Relaxed crystal structures

NbRhSb (F-43m), relaxed in r2SCAN:
{"group": "F-43m", "cell": {"a": 6.191}, "sites": [["Nb", "4a", 0, 0, 0], ["Rh", "4c", 0.25, 0.25, 0.25], ["Sb", "4b", 0.5, 0.5, 0.5]]}

NbRhSn (F-43m), relaxed in r2SCAN:
{"group": "F-43m", "cell": {"a": 6.165}, "sites": [["Nb", "4a", 0, 0, 0], ["Rh", "4c", 0.25, 0.25, 0.25], ["Sn", "4b", 0.5, 0.5, 0.5]]}

MnCoSb (F-43m), no spin, relaxed in r2SCAN:
{"group": "F-43m", "cell": {"a": 5.67}, "sites": [["Mn", "4a", 0, 0, 0], ["Co", "4c", 0.25, 0.25, 0.25], ["Sb", "4b", 0.5, 0.5, 0.5]]}

MnCoSb (P63/mmc), no spin, relaxed in r2SCAN:
{"group": "P6_3/mmc", "cell": {"a": 4.252, "c": 5.121}, "sites": [["Mn", "2a", 0, 0, 0], ["Co", "2d", "1/3", "2/3", 0.75], ["Sb", "2c", "1/3", "2/3", 0.25]]}
